Relaxed structures: F-43m InAs(110) on Ia-3 Gd2O3(110)

6 cells of InAs(110) on 2 of Gd2O3(110), with [1-1-1] along [001]; the film is strained by +1.6% and +1.6% in the plane and −1.1% along its normal. The learned potential PET-MAD placed the film on the substrate, for up to three pairs of terminations. DFT then relaxed up to 6 Å on each side of the interface, with the rest of the substrate held and the rest of the film rigid, and the same atoms of each slab alone.

The interface (66 As, 80 Gd, 66 In and 120 O atoms), relaxed in r2SCAN+rVV10:
332
Lattice="6.1873 8.7502 0 -12.3746 8.7502 0 0 0 56" pbc="T T F"
O 0.876 4.303 7.566
O -8.52 11.083 7.632
O 0.761 11.083 7.632
O -2.218 13.053 7.566
O -2.565 5.975 7.797
O -6.801 7.079 7.845
O 2.48 7.079 7.845
Gd -8.03 8.959 7.765
Gd 1.25 8.959 7.765
O -5.659 14.725 7.797
Gd 1.564 2.264 7.94
Gd -1.53 11.014 7.94
Gd -4.621 6.597 7.955
Gd 4.66 6.597 7.955
O -0.645 2.017 8.137
Gd -1.237 4.229 8.102
O -3.738 10.767 8.137
Gd -4.33 12.979 8.102
O -10.089 8.773 8.167
O -0.808 8.773 8.167
Gd -7.53 5.41 9.259
Gd 1.751 5.41 9.259
O -5.194 5.288 9.537
Gd -1.749 7.345 9.55
O -3.969 7.934 9.473
O 5.312 7.934 9.473
O -7.052 9.601 9.548
O 2.229 9.601 9.548
O -8.288 14.038 9.537
Gd -4.843 16.096 9.55
Gd -7.906 11.785 9.641
Gd 1.375 11.785 9.641
O 2.132 3.162 9.84
O -2.598 3.417 9.771
O -0.466 5.474 9.785
O -0.961 11.912 9.84
O -5.691 12.168 9.771
O -3.559 14.224 9.785
Gd -1.718 1.28 9.872
Gd -4.812 10.03 9.872
O -10.02 8.64 11.184
O -0.739 8.64 11.184
O -7.184 6.539 11.264
O 2.097 6.539 11.264
Gd -4.848 6.729 11.31
Gd 4.433 6.729 11.31
O -0.471 2.337 11.442
O -3.565 11.087 11.442
Gd -1.538 4.38 11.523
Gd -7.742 8.751 11.535
Gd 1.539 8.751 11.535
Gd -4.632 13.13 11.523
O -2.618 6.421 11.583
O -5.712 15.171 11.583
Gd -10.624 10.786 11.749
Gd -1.343 10.786 11.749
O -5.444 8.827 11.841
O 3.837 8.827 11.841
O -8.28 10.966 11.758
O 1.001 10.966 11.758
Gd -10.634 7.519 13.123
Gd -1.353 7.519 13.123
O -2.605 3.268 13.195
O -5.177 5.64 13.207
O -5.699 12.018 13.195
O -8.271 14.39 13.207
O -0.489 5.318 13.289
O -3.582 14.069 13.289
Gd -1.353 1.368 13.361
O 2.083 3.5 13.432
Gd -7.54 5.743 13.361
Gd 1.741 5.743 13.361
Gd -4.447 10.118 13.361
O -1.01 12.25 13.432
O -8.425 7.937 13.514
O 0.856 7.937 13.514
O -11.519 9.571 13.527
O -2.238 9.571 13.527
Gd -4.835 3.418 13.598
Gd -7.928 12.169 13.598
O -5.331 8.743 14.936
O 3.95 8.743 14.936
Gd -1.741 4.512 15.018
O -2.355 6.801 15.03
Gd -4.835 13.262 15.018
O -5.448 15.552 15.03
O -8.542 10.623 15.161
O 0.739 10.623 15.161
Gd 1.547 2.188 15.255
O -0.739 2.502 15.35
Gd -4.641 6.563 15.255
Gd 4.641 6.563 15.255
Gd -1.547 10.938 15.255
O -3.833 11.252 15.35
O -6.926 6.324 15.48
O 2.355 6.324 15.48
Gd -7.54 8.613 15.493
Gd 1.741 8.613 15.493
O -3.95 4.383 15.575
O -7.043 13.133 15.575
Gd -1.353 0.957 16.912
Gd -4.447 9.707 16.912
O 2.238 3.554 16.984
O -0.856 5.189 16.996
O -0.856 12.304 16.984
O -3.95 13.939 16.996
Gd -1.741 7.382 17.15
O -11.365 9.626 17.078
O -2.084 9.626 17.078
Gd -7.928 11.757 17.15
Gd 1.353 11.757 17.15
Gd -4.835 16.132 17.15
O -8.792 7.807 17.221
O 0.489 7.807 17.221
O -4.104 7.485 17.303
O 5.177 7.485 17.303
O -6.676 9.857 17.316
O 2.605 9.857 17.316
Gd -7.928 5.606 17.387
Gd 1.353 5.606 17.387
O -3.833 4.3 18.725
O -6.926 13.05 18.725
O -1.01 2.14 18.819
Gd 1.353 2.325 18.807
O -4.104 10.891 18.819
Gd -1.741 11.075 18.807
O -6.676 6.7 18.95
O 2.605 6.7 18.95
Gd -1.547 4.375 19.044
Gd -7.734 8.75 19.044
Gd 1.547 8.75 19.044
Gd -4.641 13.125 19.044
O -8.792 10.8 19.139
O 0.489 10.8 19.139
Gd -4.447 6.426 19.282
O -2.084 6.61 19.269
Gd -7.54 15.176 19.282
O -5.177 15.36 19.269
O 0.739 4.45 19.363
O -2.355 13.201 19.363
Gd -4.41 3.138 20.699
O -8.792 7.614 20.734
Gd -7.543 11.926 20.71
O 0.464 7.63 20.759
O -6.658 9.707 20.805
O -11.349 9.971 20.778
O -2.13 10.04 20.799
Gd -1.346 1.375 20.917
Gd -7.546 5.723 20.919
Gd 1.772 5.738 20.927
O 2.619 9.688 20.856
O -4.127 7.886 21.043
O 5.217 7.879 20.976
Gd -4.467 10.166 20.981
O -8.42 13.983 21.037
O -2.193 3.611 21.072
O -5.323 5.179 21.11
Gd -1.765 7.836 21.137
O -5.309 12.346 21.195
Gd -4.83 16.516 21.157
Gd -7.873 8.848 22.526
O -8.596 11.085 22.519
O 0.668 11.158 22.512
O 1.035 4.31 22.572
Gd 1.329 8.88 22.579
O -2.343 13.171 22.556
O -2.37 6.344 22.751
Gd -4.657 6.536 22.845
Gd -10.827 10.865 22.832
O -5.406 14.999 22.835
Gd 4.627 6.629 22.855
O -6.903 6.828 22.866
O 2.36 6.885 22.922
Gd -1.568 10.983 22.878
O -0.718 2.039 22.985
Gd -1.289 4.343 23.057
O -10.074 8.707 23.171
O -0.909 8.79 23.189
O -3.873 10.728 23.203
Gd -4.487 12.994 23.297
O -8.257 13.63 24.023
O -6.737 9.738 24.17
O -2.737 3.452 24.343
Gd 1.857 5.284 24.403
O 5.428 8.151 24.372
O 2.31 9.64 24.368
Gd -1.331 14.062 24.427
Gd -1.738 7.409 24.608
O -4.047 7.826 24.637
Gd -7.967 11.599 24.598
Gd 1.318 11.76 24.604
Gd -4.889 16.195 24.612
Gd -1.846 1.357 24.716
O -0.292 5.82 24.672
O -0.95 11.953 24.737
O -5.204 5.316 24.836
Gd -4.819 9.953 24.992
O -10.242 11.489 24.993
O -3.466 14.333 25.009
O -5.727 12.113 25.261
In -4.822 6.721 26.435
As -7.299 7.759 26.687
As -0.863 3.246 26.964
In 1.731 2.834 27.147
As 3.377 4.898 27.075
As -2.768 8.959 27.102
In -6.352 12.984 27.149
In -2.915 14.597 27.24
As 1.432 10.584 27.297
As -5.36 15.347 27.36
In -0.291 8.752 27.774
In 3.877 10.13 28.078
As -4.011 5.585 28.9
In -7.495 8.97 29.049
As -1.955 12.788 29.028
In -1.484 4.739 29.092
As -10.032 9.854 29.131
As -5.934 11.179 29.069
In -3.344 10.516 29.159
In 0.65 12.202 29.206
In 2.834 6.042 29.315
As 0.262 6.755 29.307
In -5.444 16.551 29.597
As 4.334 8.219 29.652
In -4.441 6.895 31.237
In 1.736 2.519 31.299
As -0.86 3.305 31.292
As -7.01 7.625 31.297
As -2.903 9.082 31.343
As 1.121 10.612 31.322
In -6.467 12.65 31.258
In -2.334 14.17 31.287
In -0.347 8.367 31.374
As -9.029 13.373 31.438
In 3.683 9.97 31.52
As -4.905 14.82 31.461
In -1.361 4.731 33.472
As -3.93 5.434 33.472
In 2.764 6.189 33.472
As 0.195 6.893 33.472
As 4.32 8.351 33.472
In -7.549 9.106 33.472
As -10.117 9.809 33.472
In -3.424 10.564 33.472
As -5.993 11.268 33.472
In 0.701 12.022 33.472
As -1.868 12.726 33.472
In -5.486 16.398 33.472
In 1.733 2.543 35.6
As -0.836 3.247 35.6
As 3.288 4.705 35.6
In -4.455 6.918 35.6
As -7.024 7.622 35.6
In -0.33 8.377 35.6
As -2.899 9.08 35.6
In 3.795 9.835 35.6
As 1.226 10.538 35.6
In -6.517 12.752 35.6
In -2.392 14.21 35.6
As -4.961 14.914 35.6
In -1.361 4.731 37.727
As -3.93 5.434 37.727
In 2.764 6.189 37.727
As 0.195 6.893 37.727
As 4.32 8.351 37.727
In -7.549 9.106 37.727
As -10.117 9.809 37.727
In -3.424 10.564 37.727
As -5.993 11.268 37.727
In 0.701 12.022 37.727
As -1.868 12.726 37.727
In -5.486 16.398 37.727
In 1.733 2.543 39.855
As -0.836 3.247 39.855
As 3.288 4.705 39.855
In -4.455 6.918 39.855
As -7.024 7.622 39.855
In -0.33 8.377 39.855
As -2.899 9.08 39.855
In 3.795 9.835 39.855
As 1.226 10.538 39.855
In -6.517 12.752 39.855
In -2.392 14.21 39.855
As -4.961 14.914 39.855
In -1.361 4.731 41.982
As -3.93 5.434 41.982
In 2.764 6.189 41.982
As 0.195 6.893 41.982
As 4.32 8.351 41.982
In -7.549 9.106 41.982
As -10.117 9.809 41.982
In -3.424 10.564 41.982
As -5.993 11.268 41.982
In 0.701 12.022 41.982
As -1.868 12.726 41.982
In -5.486 16.398 41.982
In 1.732 2.562 44.076
As -0.841 3.277 44.13
As 3.284 4.736 44.13
In -4.455 6.937 44.076
As -7.028 7.652 44.13
In -0.33 8.396 44.076
As -2.904 9.111 44.13
In 3.795 9.854 44.076
As 1.221 10.569 44.13
In -6.518 12.771 44.076
In -2.393 14.229 44.076
As -4.966 14.944 44.13
As -3.916 5.424 46.21
As 0.209 6.882 46.21
As 4.334 8.34 46.21
As -10.103 9.799 46.21
As -5.978 11.257 46.21
As -1.853 12.716 46.21
In -1.349 4.728 46.316
In 2.776 6.186 46.316
In -7.536 9.103 46.316
In -3.412 10.561 46.316
In 0.713 12.02 46.316
In -5.474 16.395 46.316
In 1.598 2.955 47.861
In -4.589 7.33 47.861
In -0.464 8.789 47.861
In 3.661 10.247 47.861
In -6.652 13.164 47.861
In -2.527 14.622 47.861
As -0.888 3.424 48.584
As 3.236 4.882 48.584
As -7.076 7.799 48.584
As -2.951 9.257 48.584
As 1.174 10.716 48.584
As -5.013 15.091 48.584

The strained slab of F-43m InAs(110) alone (66 As and 66 In atoms), relaxed in r2SCAN+rVV10:
132
Lattice="6.1873 8.7502 0 -12.3746 8.7502 0 0 0 35.84" pbc="T T F"
As -0.913 3.434 7.064
As 3.212 4.893 7.064
As -7.101 7.81 7.064
As -2.976 9.269 7.063
As 1.149 10.726 7.063
As -5.038 15.102 7.063
In 1.573 2.964 7.785
In -4.614 7.34 7.785
In -0.491 8.797 7.785
In 3.635 10.255 7.785
In -6.677 13.173 7.784
In -2.553 14.631 7.785
In -1.369 4.743 9.333
In 2.756 6.2 9.333
In -7.556 9.118 9.333
In -3.431 10.576 9.333
In 0.694 12.034 9.333
In -5.494 16.409 9.333
As -3.938 5.438 9.441
As 0.188 6.897 9.441
As 4.312 8.355 9.441
As -10.125 9.814 9.441
As -6 11.272 9.44
As -1.875 12.73 9.441
As -0.862 3.292 11.52
As 3.263 4.75 11.52
As -7.049 7.667 11.519
As -2.924 9.126 11.52
As 1.201 10.584 11.52
As -4.986 14.959 11.52
In 1.711 2.579 11.574
In -4.476 6.955 11.574
In -0.351 8.413 11.574
In 3.774 9.871 11.574
In -6.538 12.788 11.574
In -2.413 14.246 11.574
In -1.38 4.747 13.665
As -3.949 5.451 13.665
In 2.745 6.206 13.665
As 0.176 6.909 13.665
As 4.301 8.368 13.665
In -7.567 9.123 13.665
As -10.136 9.826 13.665
In -3.442 10.581 13.665
As -6.011 11.284 13.665
In 0.683 12.039 13.665
As -1.886 12.743 13.665
In -5.505 16.414 13.665
In 1.714 2.56 15.792
As -0.855 3.263 15.792
As 3.27 4.722 15.792
In -4.473 6.935 15.792
As -7.042 7.638 15.792
In -0.348 8.393 15.792
As -2.918 9.097 15.792
In 3.776 9.852 15.792
As 1.207 10.555 15.792
In -6.536 12.768 15.792
In -2.411 14.227 15.792
As -4.98 14.93 15.792
In -1.38 4.747 17.92
As -3.949 5.451 17.92
In 2.745 6.206 17.92
As 0.176 6.909 17.92
As 4.301 8.368 17.92
In -7.567 9.123 17.92
As -10.136 9.826 17.92
In -3.442 10.581 17.92
As -6.011 11.284 17.92
In 0.683 12.039 17.92
As -1.886 12.743 17.92
In -5.505 16.414 17.92
In 1.714 2.56 20.047
As -0.855 3.263 20.047
As 3.27 4.722 20.047
In -4.473 6.935 20.047
As -7.042 7.638 20.047
In -0.348 8.393 20.047
As -2.918 9.097 20.047
In 3.776 9.852 20.047
As 1.207 10.555 20.047
In -6.536 12.768 20.047
In -2.411 14.227 20.047
As -4.98 14.93 20.047
In -1.38 4.747 22.175
As -3.949 5.451 22.175
In 2.745 6.206 22.175
As 0.176 6.909 22.175
As 4.301 8.368 22.175
In -7.567 9.123 22.175
As -10.136 9.826 22.175
In -3.442 10.581 22.175
As -6.011 11.284 22.175
In 0.683 12.039 22.175
As -1.886 12.743 22.175
In -5.505 16.414 22.175
In 1.714 2.579 24.269
As -0.86 3.294 24.323
As 3.265 4.752 24.323
In -4.474 6.954 24.269
As -7.047 7.669 24.323
In -0.349 8.412 24.269
As -2.922 9.128 24.323
In 3.776 9.871 24.269
As 1.203 10.586 24.323
In -6.536 12.787 24.269
In -2.411 14.246 24.269
As -4.985 14.961 24.323
As -3.934 5.441 26.403
As 0.191 6.899 26.403
As 4.316 8.357 26.403
As -10.122 9.816 26.403
As -5.997 11.274 26.403
As -1.872 12.732 26.403
In -1.368 4.745 26.509
In 2.757 6.203 26.509
In -7.555 9.12 26.509
In -3.43 10.578 26.509
In 0.695 12.036 26.509
In -5.493 16.411 26.509
In 1.579 2.972 28.054
In -4.608 7.347 28.054
In -0.483 8.806 28.054
In 3.642 10.264 28.054
In -6.67 13.181 28.054
In -2.545 14.639 28.054
As -0.907 3.441 28.777
As 3.218 4.899 28.777
As -7.094 7.816 28.777
As -2.97 9.274 28.777
As 1.155 10.732 28.777
As -5.032 15.107 28.777

The interface (66 As, 80 Gd, 66 In and 120 O atoms), relaxed in r2SCAN+rVV10:
332
Lattice="6.1873 8.7502 0 -12.3746 8.7502 0 0 0 53.76" pbc="T T F"
O -7.148 9.618 6.541
O 2.133 9.618 6.541
Gd 1.771 5.185 6.613
O -3.78 8.121 6.58
O 5.501 8.121 6.58
Gd -1.323 13.935 6.613
O -5.309 5.198 6.659
O -8.402 13.948 6.659
O -0.416 5.6 6.771
Gd -1.784 7.336 6.811
Gd -7.927 11.725 6.807
Gd 1.354 11.725 6.807
O -3.51 14.35 6.771
Gd -4.878 16.086 6.811
O 2.098 3.131 6.885
O -2.712 3.303 6.947
O -0.996 11.882 6.885
O -5.806 12.053 6.947
Gd -4.987 9.948 6.963
Gd 4.294 9.948 6.963
O -10.045 8.646 8.139
O -0.764 8.646 8.139
Gd -4.83 6.703 8.16
Gd 4.451 6.703 8.16
O -7.197 6.516 8.281
O 2.084 6.516 8.281
O -0.491 2.303 8.432
Gd -1.507 4.33 8.397
O -3.585 11.053 8.432
Gd -4.601 13.081 8.397
Gd -7.763 8.736 8.461
Gd 1.518 8.736 8.461
O -2.595 6.398 8.568
O -5.688 15.149 8.568
Gd -10.669 10.774 8.741
Gd -1.388 10.774 8.741
O -5.512 8.861 8.806
O 3.769 8.861 8.806
O -8.318 10.929 8.808
O 0.962 10.929 8.808
O -2.601 3.291 10.204
O -5.173 5.671 10.181
Gd -1.333 7.495 10.163
O -5.694 12.041 10.204
O -8.266 14.421 10.181
Gd -4.427 16.245 10.163
O -0.475 5.331 10.293
O -3.569 14.081 10.293
Gd -1.362 1.392 10.369
O 2.074 3.515 10.441
Gd -7.538 5.739 10.378
Gd 1.743 5.739 10.378
Gd -4.455 10.142 10.369
O -1.02 12.266 10.441
O -8.447 7.917 10.526
O 0.834 7.917 10.526
O -11.51 9.545 10.541
O -2.229 9.545 10.541
Gd -4.825 3.442 10.6
Gd -7.919 12.193 10.6
O -5.331 8.743 11.89
O 3.95 8.743 11.89
Gd -1.741 4.512 11.972
O -2.355 6.801 11.984
Gd -4.835 13.262 11.972
O -5.448 15.552 11.984
O -8.542 10.623 12.115
O 0.739 10.623 12.115
Gd 1.547 2.188 12.209
Gd -4.641 6.563 12.209
Gd 4.641 6.563 12.209
Gd -1.547 10.938 12.209
O -0.739 2.502 12.303
O -3.833 11.252 12.303
O -6.926 6.324 12.434
O 2.355 6.324 12.434
Gd -7.54 8.613 12.447
Gd 1.741 8.613 12.447
O -3.95 4.383 12.528
O -7.043 13.133 12.528
Gd -1.353 0.957 13.866
O 2.238 3.554 13.937
Gd -4.447 9.707 13.866
O -0.856 12.304 13.937
O -0.856 5.189 13.95
O -11.365 9.626 14.032
O -2.084 9.626 14.032
O -3.95 13.939 13.95
Gd -1.741 7.382 14.103
Gd -7.928 11.757 14.103
Gd 1.353 11.757 14.103
Gd -4.835 16.132 14.103
O -8.792 7.807 14.175
O 0.489 7.807 14.175
Gd -7.928 5.606 14.341
Gd 1.353 5.606 14.341
O -4.104 7.485 14.257
O 5.177 7.485 14.257
O -6.676 9.857 14.27
O 2.605 9.857 14.27
O -3.833 4.3 15.679
O -6.926 13.05 15.679
O -1.01 2.14 15.773
Gd 1.353 2.325 15.76
O -4.104 10.891 15.773
Gd -1.741 11.075 15.76
O -6.676 6.7 15.904
O 2.605 6.7 15.904
Gd -1.547 4.375 15.998
Gd -7.734 8.75 15.998
Gd 1.547 8.75 15.998
Gd -4.641 13.125 15.998
O -8.792 10.8 16.092
O 0.489 10.8 16.092
Gd -4.447 6.426 16.236
O -2.084 6.61 16.223
Gd -7.54 15.176 16.236
O -5.177 15.36 16.223
O 0.739 4.45 16.317
O -2.355 13.201 16.317
Gd -4.447 3.144 17.655
O -8.792 7.643 17.726
O 0.489 7.643 17.726
O -11.364 10.015 17.739
O -2.083 10.015 17.739
Gd -7.54 11.894 17.655
O -6.676 9.694 17.821
O 2.605 9.693 17.821
Gd -1.353 1.368 17.892
Gd -7.54 5.743 17.892
Gd 1.741 5.743 17.892
Gd -4.447 10.118 17.892
O -2.238 3.562 18.046
O -4.104 7.875 17.964
O 5.177 7.875 17.964
O -5.331 12.312 18.046
O -5.331 5.196 18.059
Gd -11.022 7.794 18.13
Gd -1.741 7.794 18.13
O -8.425 13.946 18.059
O -2.241 13.052 19.434
O 0.884 4.415 19.522
Gd 1.318 8.882 19.501
O 0.686 11.171 19.533
Gd -7.91 8.912 19.609
O -2.364 6.273 19.738
O -8.437 11.206 19.669
O -5.457 14.957 19.654
Gd -4.642 6.588 19.769
O -6.909 6.894 19.834
Gd -1.56 10.887 19.837
Gd -10.784 10.954 19.756
Gd -7.733 15.292 19.786
O 2.344 6.884 19.929
O -0.7 1.996 19.969
Gd -1.321 4.256 20.009
O -10.12 8.782 19.978
Gd -4.449 12.945 20.006
O -0.898 8.697 20.085
O -3.864 10.63 20.115
Gd -7.512 5.337 21.384
O 2.233 9.621 21.383
O -5.167 5.245 21.538
Gd 1.8 5.344 21.536
O 5.331 7.944 21.47
Gd 1.404 11.778 21.636
O -8.256 14.015 21.642
Gd -4.812 16.109 21.614
O -4.02 7.905 21.674
O -6.989 9.616 21.735
O -3.527 14.226 21.703
O 2.15 3.148 21.796
O -2.585 3.535 21.757
Gd -1.79 7.415 21.753
O -0.478 5.551 21.946
Gd 4.426 9.987 21.884
Gd -7.932 11.768 21.875
O -0.965 11.848 21.913
O -5.614 12.143 21.86
Gd -4.779 10.018 22.142
O -9.887 8.87 22.736
O -0.744 8.929 22.92
O -7.144 6.745 23.007
O -0.494 2.437 23.17
Gd -4.983 6.622 23.274
Gd 4.573 6.834 23.307
Gd 1.589 8.68 23.299
O -5.717 15.018 23.334
Gd -4.493 13.266 23.428
Gd -1.425 4.368 23.501
O 2.233 6.48 23.549
Gd -10.816 10.648 23.535
Gd -7.9 8.705 23.611
O 3.745 8.833 23.682
O 1.251 10.93 23.715
Gd -1.086 10.794 23.83
O -3.401 11.114 23.825
O -2.777 6.173 23.951
O -5.534 8.796 24.134
O -8.581 10.95 24.131
As 0.914 4.155 25.724
As -5.422 4.587 25.709
In -3.473 15.283 25.678
In 2.023 6.478 25.83
As -11.14 8.827 25.845
As -4.94 8.693 25.879
In 1.967 11 25.896
In -3.437 6.367 26.033
As 0.623 8.737 26.021
In -3.928 11.126 26.038
As -5.446 13.208 26.045
In -9.521 10.991 26.222
As 4.028 6.667 27.741
As -2.193 2.194 27.754
In 5.676 8.838 27.755
As -2.029 11.044 27.919
In -0.475 4.21 27.969
As -8.341 6.607 28.034
In -6.74 8.67 28.004
In -0.53 13.3 28.018
As -1.94 6.476 28.124
In -0.64 8.793 28.241
In -6.771 13.319 28.204
As -8.034 10.988 28.28
In 2.593 6.596 30.023
In 2.603 10.973 30.041
As -5.16 4.366 30.13
As 1.051 4.387 30.115
In -3.671 6.545 30.148
As -11.48 8.783 30.059
As -5.104 8.784 30.086
In -3.623 11.021 30.078
As 1.076 8.786 30.2
In -9.894 10.895 30.169
As -5.111 13.227 30.212
In -3.662 15.448 30.155
As -2.073 2.222 32.243
In -0.553 4.409 32.243
As -8.26 6.597 32.243
As -2.073 6.597 32.243
As 4.114 6.597 32.243
In -6.741 8.784 32.243
In -0.553 8.784 32.243
In 5.634 8.784 32.243
As -8.26 10.972 32.243
As -2.073 10.972 32.243
In -6.741 13.159 32.243
In -0.553 13.159 32.243
As -5.167 4.409 34.371
As 1.021 4.409 34.371
In -3.647 6.597 34.371
In 2.54 6.597 34.371
As -11.354 8.784 34.371
As -5.167 8.784 34.371
As 1.021 8.784 34.371
In -9.834 10.972 34.371
In -3.647 10.972 34.371
In 2.54 10.972 34.371
As -5.167 13.159 34.371
In -3.647 15.347 34.371
As -2.073 2.222 36.498
In -0.553 4.409 36.498
As -8.26 6.597 36.498
As -2.073 6.597 36.498
As 4.114 6.597 36.498
In -6.741 8.784 36.498
In -0.553 8.784 36.498
In 5.634 8.784 36.498
As -8.26 10.972 36.498
As -2.073 10.972 36.498
In -6.741 13.159 36.498
In -0.553 13.159 36.498
As -5.167 4.409 38.626
As 1.021 4.409 38.626
In -3.647 6.597 38.626
In 2.54 6.597 38.626
As -11.354 8.784 38.626
As -5.167 8.784 38.626
As 1.021 8.784 38.626
In -9.834 10.972 38.626
In -3.647 10.972 38.626
In 2.54 10.972 38.626
As -5.167 13.159 38.626
In -3.647 15.347 38.626
As -2.073 2.222 40.753
In -0.553 4.409 40.753
As -8.26 6.597 40.753
As -2.073 6.597 40.753
As 4.114 6.597 40.753
In -6.741 8.784 40.753
In -0.553 8.784 40.753
In 5.634 8.784 40.753
As -8.26 10.972 40.753
As -2.073 10.972 40.753
In -6.741 13.159 40.753
In -0.553 13.159 40.753
In -3.665 6.591 42.847
In 2.522 6.591 42.847
In -9.852 10.966 42.847
In -3.665 10.966 42.847
In 2.522 10.966 42.847
In -3.665 15.341 42.847
As -5.197 4.404 42.901
As 0.99 4.404 42.901
As -11.384 8.778 42.901
As -5.197 8.778 42.901
As 0.99 8.778 42.901
As -5.197 13.154 42.901
As -2.058 2.212 44.982
As -8.246 6.587 44.982
As -2.058 6.587 44.982
As 4.129 6.587 44.982
As -8.246 10.962 44.982
As -2.058 10.962 44.982
In -0.547 4.399 45.087
In -6.734 8.774 45.087
In -0.547 8.774 45.087
In 5.641 8.774 45.087
In -6.734 13.149 45.087
In -0.547 13.149 45.087
In -4.08 6.586 46.632
In 2.107 6.586 46.632
In -10.268 10.961 46.632
In -4.08 10.961 46.632
In 2.107 10.961 46.632
In -4.08 15.336 46.632
As -5.351 4.399 47.355
As 0.836 4.399 47.355
As -11.538 8.774 47.355
As -5.351 8.774 47.355
As 0.836 8.774 47.355
As -5.351 13.149 47.355
